Relaxed structures from a DFT study of the gas-phase addition WOF4 + H2O → W(OH)2F4

They can include metastable forms and fragments. Learned potentials proposed many of the starting structures.

A free molecule (4 F, 2 H, 2 O and 1 W atoms, singlet), relaxed in ωB97X-D3(BJ):
9
pbc="F F F"
W 0.28 -0.029 0.121
F 0.107 -1.472 -1.046
F 2.122 -0.208 -0.049
F 0.435 -1.279 1.501
F 0.64 1.412 1.222
O -1.529 -0.008 0.564
H -1.944 -0.483 1.294
O 0.041 1.073 -1.334
H -0.152 0.996 -2.273
